Relaxed crystal structures

MoAs (I41md), relaxed in r2SCAN:
{"group": "I4_1md", "cell": {"a": 3.343, "c": 11.589}, "sites": [["Mo", "4a", 0, 0, 0], ["As", "4a", 0, 0, 0.4178]]}

MoAs2 (Cmc21), relaxed in r2SCAN:
{"group": "Cmc2_1", "cell": {"a": 3.274, "b": 11.764, "c": 5.322}, "sites": [["Mo", "4a", 0, 0.0944, 0], ["As", "4a", 0, 0.2963, 0.7937], ["As", "4a", 0, 0.4341, 0.1269]]}

Mo3As4 (C2/m), relaxed in r2SCAN:
{"group": "I2/m", "cell": {"a": 6.4, "b": 3.251, "c": 11.787, "beta": 93.79}, "sites": [["Mo", "2a", 0, 0, 0], ["Mo", "4i", 0.9344, 0, 0.2561], ["As", "4i", 0.3182, 0, 0.3562], ["As", "4i", 0.3565, 0, 0.9082]]}
